Relaxed structures from a DFT study of Bi on N's site at the inversion domain boundary of the type IDB* on (10-10) in InN (P63mc)

They can include metastable forms and reference structures, such as a clean host or a free molecule. Learned potentials proposed many of the starting structures, and made any amorphous part.

A guest at one site (BiIn144N143), relaxed in r2SCAN:
288
Lattice="10.6427 0 0 0 11.4441 0 0 0 36.9844" pbc="T T T"
N 0.007 3.521 0.942
N 3.542 3.521 0.942
N 7.096 3.526 0.931
In 0.002 5.69 0.937
In 3.547 5.69 0.937
In 7.096 5.691 0.924
N 3.551 9.242 0.923
N 7.096 9.243 0.901
N 10.641 9.242 0.923
In 0.007 11.412 0.915
In 3.542 11.412 0.915
In 7.096 11.411 0.86
N 1.775 0.649 1.946
N 5.339 0.673 1.876
N 8.853 0.673 1.876
In 1.775 8.549 1.935
In 5.331 8.54 1.924
In 8.86 8.54 1.924
In 1.775 2.816 1.968
In 5.322 2.838 1.955
In 8.87 2.838 1.955
N 1.775 6.378 1.96
N 5.326 6.373 1.955
N 8.866 6.373 1.955
In 5.372 11.41 3.893
In 8.819 11.41 3.893
N 1.774 3.485 4.023
N 5.324 3.509 4.012
N 8.868 3.509 4.012
In 1.774 5.653 4
In 5.338 5.675 4.005
In 8.854 5.674 4.005
N 1.774 9.24 3.983
N 5.339 9.242 3.964
N 8.853 9.242 3.964
In 1.774 11.41 4.002
N 3.613 0.673 4.901
N 10.579 0.673 4.901
In 3.56 8.494 4.941
In 10.631 8.494 4.941
N 7.096 0.647 5.011
In 7.096 2.821 5.036
N 3.55 6.343 5.003
N 10.641 6.343 5.003
N 7.096 6.383 5.048
In 7.096 8.551 5.016
In 3.551 2.842 5.067
In 10.641 2.842 5.067
In 3.92 11.27 6.834
In 10.271 11.27 6.833
N 3.629 9.121 6.987
N 10.562 9.121 6.987
N 7.096 3.534 7.081
N 3.555 3.622 7.097
N 10.636 3.622 7.097
In 7.096 5.69 7.109
In 3.565 5.785 7.096
In 10.626 5.785 7.096
N 7.096 9.273 7.062
In 7.095 11.44 7.093
N 5.387 0.699 8.109
N 8.804 0.699 8.109
In 5.309 2.9 8.099
In 8.882 2.9 8.099
N 1.774 6.416 8.109
N 5.346 6.367 8.139
N 8.846 6.367 8.139
In 5.356 8.556 8.096
In 8.835 8.556 8.096
In 1.774 8.658 8.066
In 1.774 3.1 8.195
Bi 1.774 0.307 8.314
In 5.297 0.686 10.282
In 8.895 0.685 10.282
N 5.312 2.893 10.267
N 8.88 2.893 10.267
In 1.774 6.413 10.283
In 5.332 6.43 10.299
In 8.859 6.43 10.299
N 1.774 8.596 10.265
N 5.316 8.645 10.26
N 8.876 8.645 10.26
N 1.775 3.074 10.402
In 1.775 0.938 10.897
N 7.096 0.041 11.286
In 3.612 3.646 11.333
In 7.096 3.56 11.256
In 10.58 3.645 11.333
N 7.096 5.732 11.299
N 3.563 5.792 11.31
N 10.629 5.792 11.31
In 0.02 9.324 11.261
In 3.529 9.324 11.261
In 7.096 9.32 11.257
N 3.625 0.042 11.476
N 10.567 0.042 11.476
In 7.096 0.732 13.342
N 7.096 2.903 13.33
In 7.096 6.455 13.34
N 0 8.643 13.334
N 3.549 8.643 13.334
N 7.096 8.622 13.316
N 3.561 2.909 13.376
N 10.631 2.909 13.376
In 0.001 6.482 13.358
In 3.549 6.482 13.358
In 3.617 0.742 13.503
In 10.575 0.742 13.503
N 5.384 0.024 14.444
N 8.808 0.024 14.444
N 1.775 0.054 14.408
In 1.775 3.603 14.373
In 5.341 3.603 14.382
In 8.852 3.603 14.382
N 1.775 5.771 14.364
N 5.325 5.77 14.367
N 8.867 5.77 14.367
In 1.775 9.324 14.36
In 5.332 9.304 14.36
In 8.86 9.303 14.36
N 1.775 2.902 16.421
N 5.329 2.9 16.427
N 8.863 2.9 16.427
In 1.775 6.455 16.414
In 5.324 6.451 16.418
In 8.868 6.451 16.418
N 1.775 8.624 16.409
N 5.325 8.617 16.412
N 8.867 8.617 16.412
In 1.775 0.734 16.457
In 5.346 0.73 16.471
In 8.847 0.73 16.47
In 0 3.589 17.439
In 3.55 3.589 17.439
N 0.001 5.758 17.432
N 3.548 5.758 17.432
N 7.096 5.758 17.439
In -0.001 9.308 17.431
In 3.551 9.308 17.431
In 7.096 9.301 17.441
N 3.554 0.033 17.454
N 7.096 0.023 17.494
N 10.638 0.033 17.454
In 7.096 3.593 17.455
In 0 0.719 19.498
In 3.55 0.719 19.498
In 7.096 0.72 19.523
N 0.001 2.888 19.483
N 3.549 2.888 19.483
N 7.096 2.889 19.495
In 0.001 6.442 19.48
In 3.549 6.442 19.48
In 7.096 6.441 19.487
N 0.001 8.61 19.477
N 3.549 8.61 19.477
N 7.096 8.607 19.486
N 1.775 0.022 20.508
N 5.317 0.021 20.518
N 8.875 0.021 20.518
In 1.775 3.578 20.501
In 5.32 3.579 20.506
In 8.873 3.579 20.506
N 1.775 5.747 20.497
N 5.321 5.747 20.5
N 8.872 5.747 20.5
In 1.775 9.298 20.496
In 5.321 9.297 20.501
In 8.872 9.297 20.501
N 1.775 2.877 22.544
N 5.322 2.877 22.549
N 8.871 2.877 22.549
In 1.775 6.429 22.546
In 5.322 6.429 22.549
In 8.871 6.429 22.549
N 1.775 8.598 22.541
N 5.322 8.598 22.544
N 8.871 8.598 22.544
In 1.775 0.707 22.554
In 5.32 0.708 22.562
In 8.873 0.708 22.562
N 0.004 0.012 23.568
N 3.546 0.012 23.568
N 7.097 0.013 23.568
In 0.003 3.571 23.558
In 3.548 3.571 23.558
In 7.097 3.571 23.558
N 0.002 5.736 23.562
N 3.548 5.736 23.562
N 7.097 5.736 23.562
In 0.002 9.291 23.554
In 3.548 9.291 23.554
In 7.097 9.292 23.555
In 0.002 0.695 25.621
In 3.548 0.695 25.621
In 7.097 0.695 25.621
N 0.002 2.857 25.601
N 3.549 2.857 25.601
N 7.097 2.857 25.601
In 0.002 6.416 25.617
In 3.549 6.416 25.617
In 7.097 6.416 25.617
N 0.002 8.578 25.597
N 3.549 8.578 25.597
N 7.097 8.578 25.598
N 1.775 0.013 26.6
N 5.322 0.014 26.6
N 8.871 0.014 26.6
In 1.775 3.531 26.595
In 5.323 3.531 26.595
In 8.871 3.531 26.595
N 1.775 5.737 26.6
N 5.323 5.737 26.601
N 8.87 5.737 26.601
In 1.775 9.252 26.591
In 5.323 9.252 26.592
In 8.871 9.252 26.592
N 1.775 9.263 28.748
N 5.323 9.263 28.749
N 8.87 9.263 28.749
In 1.775 0.025 28.755
In 5.323 0.025 28.757
In 8.87 0.025 28.757
N 1.775 3.542 28.752
N 5.323 3.542 28.753
N 8.87 3.542 28.753
In 1.775 5.748 28.758
In 5.323 5.747 28.759
In 8.87 5.747 28.759
N 0.002 0.7 29.746
N 3.548 0.7 29.746
N 7.097 0.7 29.748
In 0.002 2.863 29.736
In 3.549 2.863 29.736
In 7.097 2.862 29.736
In 0.002 8.583 29.731
In 3.548 8.583 29.731
In 7.097 8.583 29.731
N 0.002 6.42 29.753
N 3.549 6.42 29.753
N 7.097 6.421 29.754
N 0.002 3.543 31.79
N 3.548 3.543 31.79
N 7.096 3.542 31.792
In 0.002 5.707 31.797
In 3.548 5.707 31.797
In 7.096 5.707 31.797
N 0.003 9.264 31.784
N 3.547 9.264 31.784
N 7.096 9.265 31.786
In 0.004 11.43 31.788
In 3.546 11.43 31.788
In 7.096 11.43 31.791
N 1.775 0.681 32.8
N 5.319 0.682 32.793
N 8.874 0.682 32.793
In 1.775 2.849 32.807
In 5.321 2.85 32.804
In 8.872 2.85 32.804
N 1.775 6.401 32.811
N 5.322 6.401 32.807
N 8.871 6.401 32.807
In 1.775 8.569 32.799
In 5.321 8.57 32.795
In 8.872 8.57 32.795
N 1.775 9.254 34.847
N 5.318 9.255 34.841
N 8.874 9.255 34.841
In 1.775 11.423 34.841
In 5.314 11.423 34.832
In 8.878 11.423 34.832
N 1.775 3.532 34.856
N 5.318 3.532 34.854
N 8.874 3.532 34.854
In 1.775 5.7 34.856
In 5.319 5.699 34.851
In 8.873 5.699 34.851
N 7.096 0.676 35.819
In 7.096 8.554 35.844
N 0.004 0.669 35.858
N 3.546 0.669 35.858
In 0.003 2.838 35.876
In 3.547 2.838 35.876
In 7.096 2.842 35.866
N 0.001 6.388 35.876
N 3.549 6.388 35.876
N 7.096 6.387 35.865
In 0.001 8.557 35.861
In 3.548 8.557 35.861

A guest at one site (BiIn144N143), relaxed in r2SCAN:
288
Lattice="10.6427 0 0 0 11.4441 0 0 0 36.9844" pbc="T T T"
In 0.001 0.024 0.933
In 3.559 0.021 0.92
In 7.086 0.021 0.92
N 0.001 3.58 0.9
N 3.59 3.588 0.883
N 7.056 3.588 0.883
In 0.001 5.751 0.931
In 3.56 5.754 0.933
In 7.086 5.754 0.933
N 0.001 9.299 0.942
N 3.558 9.298 0.927
N 7.087 9.298 0.927
N 1.784 0.729 1.932
N 8.861 0.729 1.932
In 1.814 2.899 1.859
In 8.831 2.899 1.859
N 1.781 6.433 1.95
N 8.865 6.433 1.95
In 1.786 8.598 1.942
In 8.859 8.598 1.942
N 5.323 0.715 1.963
In 5.323 2.889 1.961
N 5.323 6.443 1.975
In 5.323 8.612 1.969
N 1.822 3.584 3.891
N 8.823 3.584 3.891
In 1.838 0.028 3.973
In 5.323 0.032 4.014
In 8.808 0.028 3.973
N 5.323 3.577 4.011
In 5.323 5.743 4.025
In 1.752 5.763 4.014
In 8.893 5.763 4.014
N 1.838 9.325 3.976
N 5.323 9.3 4.019
N 8.808 9.325 3.976
In 0.001 2.731 4.669
N 0.001 6.64 4.925
In 0.001 8.8 4.939
N 0.001 0.586 4.978
N 3.559 0.747 5.048
N 7.087 0.747 5.048
In 3.537 2.916 5.038
In 7.108 2.916 5.038
N 3.539 6.413 5.05
N 7.107 6.413 5.05
In 3.556 8.582 5.044
In 7.089 8.582 5.044
In 3.612 0.022 7.082
In 7.033 0.022 7.082
In 0.001 0.081 7.108
N 3.603 3.59 7.102
N 7.042 3.59 7.102
Bi 0.001 3.824 7.128
In 3.512 5.76 7.124
In 7.133 5.76 7.124
In 0.001 6.521 7.08
N 0.001 9.293 7.094
N 3.608 9.328 7.071
N 7.037 9.328 7.071
N 5.323 0.747 8.141
In 5.323 2.953 8.146
N 5.323 6.384 8.108
N 1.862 6.678 8.115
N 8.783 6.678 8.115
In 5.323 8.581 8.112
N 1.827 0.493 8.201
N 8.818 0.493 8.202
In 1.848 8.87 8.189
In 8.797 8.87 8.189
In 2.087 2.691 8.312
In 8.558 2.69 8.312
In 1.775 6.451 10.249
In 8.87 6.451 10.249
In 5.322 0.682 10.303
N 5.322 2.893 10.312
In 5.322 6.353 10.271
N 5.322 8.559 10.279
N 1.781 8.669 10.339
N 8.864 8.669 10.339
In 1.784 0.536 10.387
In 8.86 0.536 10.387
N 1.838 2.733 10.434
N 8.806 2.733 10.434
In 0.001 3.515 11.234
N 0.001 5.701 11.234
N 3.528 5.716 11.279
N 7.117 5.716 11.279
In 3.589 9.248 11.325
In 7.055 9.248 11.325
N 3.599 11.404 11.345
N 7.046 11.404 11.345
In 3.566 3.549 11.361
In 7.079 3.549 11.361
In 0.001 9.248 11.358
N 0.001 11.396 11.374
N 0.001 2.876 13.328
In 0.001 6.369 13.318
In 3.547 6.402 13.342
In 7.098 6.402 13.342
In 0.001 0.712 13.389
In 3.561 0.685 13.38
In 7.084 0.685 13.38
N 3.565 2.85 13.399
N 7.079 2.85 13.399
N 0.001 8.535 13.385
N 3.555 8.564 13.371
N 7.089 8.564 13.371
In 1.77 3.539 14.371
In 5.322 3.548 14.417
In 8.875 3.539 14.371
N 1.774 5.706 14.354
N 5.322 5.715 14.361
N 8.871 5.706 14.354
In 1.775 9.258 14.376
In 5.322 9.259 14.393
In 8.869 9.258 14.376
N 1.777 11.431 14.378
N 5.322 11.426 14.402
N 8.868 11.431 14.378
In 1.777 0.681 16.425
In 5.322 0.683 16.44
In 8.868 0.681 16.425
N 1.772 2.85 16.419
N 8.873 2.85 16.419
In 1.772 6.404 16.403
In 5.322 6.405 16.414
In 8.873 6.404 16.403
N 1.776 8.572 16.422
N 5.322 8.571 16.435
N 8.869 8.572 16.422
N 5.322 2.85 16.453
In 0.001 3.544 17.437
In 3.541 3.546 17.445
In 7.104 3.546 17.445
N 0.001 5.714 17.426
N 3.545 5.714 17.427
N 7.1 5.714 17.427
In 0.001 9.265 17.436
In 3.546 9.265 17.443
In 7.099 9.265 17.443
N 0.001 11.433 17.438
N 3.546 11.433 17.447
N 7.099 11.433 17.447
In 0.001 0.685 19.482
In 3.547 0.686 19.489
In 7.098 0.686 19.489
N 0.001 2.854 19.482
N 3.546 2.854 19.488
N 7.099 2.854 19.488
In 0.001 6.408 19.473
In 3.547 6.407 19.475
In 7.098 6.407 19.475
N 0.001 8.576 19.481
N 3.548 8.575 19.487
N 7.097 8.575 19.487
In 1.773 3.55 20.5
In 5.323 3.549 20.497
In 8.872 3.55 20.5
N 1.774 5.718 20.494
N 5.323 5.717 20.492
N 8.871 5.718 20.494
In 1.774 9.27 20.499
In 5.323 9.27 20.499
In 8.871 9.27 20.499
N 1.773 11.438 20.502
N 5.322 11.439 20.502
N 8.872 11.438 20.502
In 1.774 0.689 22.546
In 5.323 0.689 22.546
In 8.871 0.689 22.546
N 1.774 2.858 22.545
N 5.323 2.858 22.543
N 8.871 2.858 22.545
In 1.775 6.411 22.54
In 5.323 6.41 22.539
In 8.87 6.411 22.54
N 1.775 8.58 22.545
N 5.323 8.579 22.545
N 8.871 8.58 22.545
N 0.001 -0.001 23.561
N 3.549 -0.001 23.56
N 7.097 -0.001 23.56
In 0.001 3.557 23.553
In 3.549 3.557 23.551
In 7.096 3.557 23.551
N 0.001 5.722 23.556
N 3.549 5.722 23.555
N 7.096 5.722 23.555
In 0.001 9.278 23.554
In 3.549 9.278 23.553
In 7.097 9.278 23.553
In 0.001 0.691 25.612
In 3.549 0.691 25.612
In 7.097 0.691 25.612
N 0.001 2.853 25.598
N 3.549 2.853 25.597
N 7.097 2.853 25.597
In 0.001 6.414 25.609
In 3.549 6.413 25.608
In 7.096 6.413 25.608
N 0.001 8.576 25.599
N 3.549 8.576 25.599
N 7.097 8.576 25.599
N 1.775 0.014 26.595
N 5.323 0.014 26.595
N 8.87 0.014 26.595
In 1.775 3.533 26.589
In 5.323 3.533 26.588
In 8.871 3.533 26.589
N 1.775 5.738 26.593
N 5.323 5.738 26.592
N 8.87 5.738 26.593
In 1.775 9.253 26.593
In 5.323 9.253 26.593
In 8.87 9.253 26.593
N 1.773 3.555 28.745
N 5.323 3.555 28.745
N 8.872 3.555 28.745
In 1.774 0.037 28.752
In 5.323 0.037 28.752
In 8.871 0.037 28.752
In 1.774 5.76 28.751
In 5.323 5.76 28.75
In 8.871 5.76 28.751
N 1.774 9.276 28.75
N 5.323 9.276 28.75
N 8.871 9.276 28.75
N 0.001 0.716 29.747
N 3.548 0.716 29.744
N 7.097 0.716 29.744
In 0.001 2.879 29.73
In 3.548 2.878 29.724
In 7.098 2.878 29.724
N 0.001 6.437 29.747
N 3.549 6.438 29.743
N 7.097 6.438 29.743
In 0.001 8.6 29.736
In 3.548 8.6 29.733
In 7.097 8.6 29.733
In 0.002 0.012 31.794
In 3.547 0.012 31.79
In 7.099 0.012 31.79
N 0.002 3.571 31.781
N 3.546 3.571 31.773
N 7.1 3.571 31.773
In 0.002 5.736 31.794
In 3.548 5.736 31.79
In 7.098 5.736 31.79
N 0.002 9.291 31.789
N 3.547 9.291 31.786
N 7.099 9.291 31.786
N 1.775 0.711 32.803
N 5.323 0.711 32.794
N 8.87 0.711 32.803
In 1.776 2.881 32.793
In 5.323 2.88 32.776
In 8.87 2.881 32.793
N 1.776 6.433 32.805
N 5.323 6.435 32.797
N 8.87 6.433 32.805
In 1.775 8.602 32.806
In 5.323 8.603 32.797
In 8.871 8.602 32.806
In 1.776 0.02 34.85
In 5.323 0.017 34.838
In 8.87 0.02 34.85
N 1.779 3.575 34.837
N 5.323 3.58 34.811
N 8.867 3.575 34.837
In 5.323 5.746 34.844
N 5.323 9.295 34.842
In 1.777 5.745 34.853
In 8.869 5.744 34.853
N 1.775 9.296 34.853
N 8.87 9.296 34.853
In 0.001 2.882 35.844
In 3.564 2.884 35.836
In 7.082 2.884 35.836
N 0.001 0.712 35.868
N 3.554 0.714 35.86
N 7.092 0.714 35.86
N 0.001 6.439 35.868
N 3.553 6.439 35.868
N 7.093 6.439 35.868
In 0.001 8.608 35.874
In 3.553 8.606 35.866
In 7.093 8.606 35.866

A guest at one site (BiIn144N143), relaxed in r2SCAN:
288
Lattice="10.6427 0 0 0 11.4441 0 0 0 36.9844" pbc="T T T"
In 3.595 0 0.833
In 7.05 0 0.833
In 0.001 0.02 0.935
N 3.552 3.54 0.93
N 7.092 3.54 0.93
In 0.001 5.69 0.928
In 3.562 5.705 0.925
In 7.083 5.705 0.925
N 0.001 9.294 0.919
N 3.567 9.275 0.908
N 7.078 9.275 0.908
N 0.001 3.521 0.953
N 1.843 0.694 1.852
N 5.322 0.683 1.936
N 8.801 0.694 1.852
N 1.778 6.415 1.908
N 8.867 6.415 1.908
In 1.78 8.562 1.887
In 8.865 8.562 1.887
In 1.784 2.87 1.992
In 5.322 2.857 1.964
In 8.86 2.869 1.992
N 5.322 6.402 1.976
In 5.322 8.573 1.958
In 2.077 11.276 3.808
In 8.567 11.276 3.808
In 5.322 0.012 3.998
N 5.322 3.527 4.022
N 1.848 3.729 3.975
N 8.796 3.729 3.975
In 5.322 5.689 4.024
In 1.832 5.887 3.991
In 8.812 5.887 3.991
N 1.832 9.129 3.974
N 8.811 9.129 3.974
N 5.322 9.283 4.001
In 3.521 2.863 5.032
In 7.122 2.863 5.032
N 3.609 0.693 5.052
N 7.034 0.693 5.052
In 0 3.48 5.052
N 0 6.418 5.074
N 3.594 6.41 5.095
N 7.05 6.409 5.095
In 3.598 8.555 5.074
In 7.046 8.555 5.074
In 0 8.651 5.059
Bi 0.001 0.794 5.174
In 3.533 0.019 7.118
In 7.109 0.019 7.118
N 3.532 3.518 7.105
N 7.11 3.518 7.105
In 3.56 5.684 7.136
In 7.083 5.684 7.136
N 3.557 9.297 7.102
N 7.085 9.297 7.102
N 0 3.718 7.213
In 0 5.871 7.214
N 0 9.124 7.202
In 0 11.237 7.661
N 5.321 0.658 8.125
In 1.748 2.874 8.131
In 5.321 2.858 8.101
In 8.894 2.874 8.131
N 5.321 6.399 8.129
In 5.321 8.616 8.12
N 1.83 6.392 8.169
N 8.812 6.392 8.169
In 1.844 8.569 8.152
In 8.798 8.569 8.152
N 1.842 0.656 8.284
N 8.8 0.656 8.284
In 5.32 0.666 10.289
N 1.775 2.918 10.305
N 5.32 2.876 10.27
N 8.866 2.918 10.305
In 1.784 6.389 10.328
In 5.32 6.4 10.29
In 8.857 6.389 10.328
N 1.781 8.601 10.31
N 5.32 8.608 10.28
N 8.859 8.601 10.311
In 1.82 0.725 10.42
In 8.821 0.725 10.42
N 10.642 0.011 11.319
In 3.564 3.566 11.284
In 7.077 3.566 11.284
In 10.642 3.576 11.296
N 3.562 5.727 11.314
N 7.078 5.727 11.314
N 10.642 5.737 11.313
In 3.555 9.28 11.296
In 7.086 9.28 11.296
In 10.642 9.286 11.283
N 3.586 11.44 11.357
N 7.055 11.44 11.357
N 3.551 2.877 13.342
N 7.089 2.877 13.342
N 10.641 2.873 13.347
N 10.641 8.604 13.342
In 3.564 0.711 13.388
In 7.076 0.711 13.388
In 10.641 0.706 13.374
In 3.551 6.429 13.359
In 7.088 6.429 13.359
In 10.641 6.438 13.359
N 3.551 8.593 13.35
N 7.089 8.593 13.35
N 1.776 0.011 14.375
N 5.32 0.004 14.407
N 8.863 0.011 14.375
In 1.774 3.564 14.36
In 5.32 3.566 14.37
In 8.865 3.564 14.36
N 1.773 5.734 14.364
N 5.32 5.733 14.376
N 8.867 5.734 14.364
In 1.774 9.286 14.361
In 5.32 9.282 14.374
In 8.865 9.286 14.361
In 1.773 0.703 16.42
In 5.32 0.704 16.44
In 8.867 0.703 16.42
N 1.773 2.872 16.408
N 5.32 2.872 16.416
N 8.866 2.872 16.408
In 1.773 6.424 16.411
In 5.32 6.424 16.42
In 8.867 6.424 16.411
N 1.772 8.593 16.408
N 5.32 8.59 16.419
N 8.867 8.593 16.408
N 3.541 0.007 17.441
N 7.098 0.007 17.441
N 10.641 0.008 17.432
In 3.544 3.563 17.431
In 7.095 3.563 17.431
In 10.641 3.562 17.426
N 3.544 5.73 17.431
N 7.096 5.73 17.431
N 10.641 5.731 17.427
In 3.544 9.283 17.431
In 7.095 9.283 17.431
In 10.641 9.283 17.427
In 3.544 0.699 19.483
In 7.096 0.699 19.483
In 10.641 0.699 19.476
N 3.546 2.867 19.475
N 7.094 2.867 19.475
N 10.641 2.868 19.471
In 3.545 6.42 19.476
In 7.095 6.42 19.476
In 10.641 6.42 19.473
N 3.545 8.588 19.475
N 7.095 8.588 19.475
N 10.641 8.589 19.471
N 1.77 0.004 20.494
N 5.32 0.005 20.494
N 8.87 0.004 20.494
In 1.771 3.559 20.49
In 5.32 3.559 20.491
In 8.869 3.559 20.49
N 1.771 5.727 20.491
N 5.32 5.727 20.491
N 8.869 5.727 20.491
In 1.771 9.281 20.49
In 5.32 9.281 20.49
In 8.869 9.281 20.49
In 1.772 0.694 22.539
In 5.321 0.694 22.539
In 8.869 0.694 22.539
N 1.773 2.863 22.535
N 5.321 2.863 22.536
N 8.868 2.863 22.535
In 1.773 6.416 22.538
In 5.321 6.416 22.538
In 8.868 6.416 22.538
N 1.773 8.584 22.535
N 5.321 8.584 22.535
N 8.868 8.584 22.535
In -0.001 3.559 23.545
In 3.547 3.559 23.546
In 7.094 3.559 23.546
In -0.001 9.281 23.544
In 3.547 9.281 23.544
In 7.094 9.281 23.544
N -0.001 0.001 23.551
N 3.547 0.002 23.551
N 7.095 0.002 23.551
N -0.001 5.724 23.552
N 3.547 5.724 23.552
N 7.094 5.724 23.552
In 0 0.689 25.602
In 3.547 0.688 25.604
In 7.095 0.688 25.604
N 0 2.851 25.59
N 3.547 2.851 25.591
N 7.095 2.851 25.591
In 0 6.409 25.605
In 3.548 6.409 25.606
In 7.095 6.409 25.606
N 0 8.571 25.588
N 3.548 8.572 25.589
N 7.095 8.572 25.589
N 1.773 0.008 26.583
N 5.321 0.009 26.585
N 8.869 0.008 26.583
In 1.773 3.527 26.585
In 5.321 3.526 26.586
In 8.869 3.527 26.585
N 1.773 5.732 26.59
N 5.321 5.732 26.59
N 8.869 5.732 26.59
In 1.773 9.247 26.581
In 5.321 9.248 26.582
In 8.869 9.247 26.581
In 1.772 0.029 28.738
In 5.322 0.029 28.742
In 8.872 0.028 28.738
N 1.773 3.545 28.743
N 5.322 3.545 28.744
N 8.871 3.545 28.742
In 1.773 5.75 28.747
In 5.322 5.75 28.748
In 8.871 5.75 28.747
N 1.773 9.266 28.738
N 5.322 9.267 28.74
N 8.871 9.266 28.738
N 0.001 0.705 29.734
N 3.545 0.706 29.727
N 7.099 0.706 29.727
In 0.001 2.868 29.729
In 3.547 2.868 29.726
In 7.098 2.868 29.726
N 0.001 6.425 29.745
N 3.547 6.426 29.741
N 7.097 6.426 29.741
In 0.001 8.588 29.725
In 3.547 8.588 29.721
In 7.098 8.588 29.721
N 0.001 3.553 31.783
N 3.544 3.553 31.781
N 7.101 3.553 31.781
In 0.001 5.718 31.791
In 3.545 5.717 31.786
In 7.1 5.717 31.786
N 0.001 9.274 31.779
N 3.545 9.275 31.774
N 7.1 9.275 31.774
In 0.001 11.44 31.778
In 3.541 11.441 31.769
In 7.104 11.441 31.769
N 1.772 0.693 32.788
N 5.323 0.698 32.75
N 8.873 0.693 32.788
In 1.773 2.862 32.802
In 5.323 2.865 32.79
In 8.872 2.862 32.802
N 1.775 6.414 32.803
N 5.323 6.412 32.791
N 8.87 6.414 32.803
In 1.775 8.583 32.794
In 5.323 8.58 32.778
In 8.87 8.583 32.794
N 5.323 3.554 34.837
In 1.774 5.719 34.85
In 5.323 5.718 34.836
In 8.872 5.719 34.85
N 1.777 9.271 34.843
N 5.323 9.269 34.824
N 8.869 9.271 34.842
In 1.769 11.441 34.832
In 5.323 11.437 34.78
In 8.877 11.441 34.832
N 1.77 3.551 34.852
N 8.875 3.551 34.852
N 3.565 0.699 35.795
N 7.08 0.699 35.794
In 3.556 8.572 35.848
In 7.089 8.572 35.848
N 0.001 0.686 35.86
In 0.001 2.853 35.879
In 3.551 2.865 35.862
In 7.095 2.865 35.862
N 0.001 6.41 35.872
N 3.554 6.405 35.865
N 7.091 6.405 35.865
In 0.001 8.582 35.858
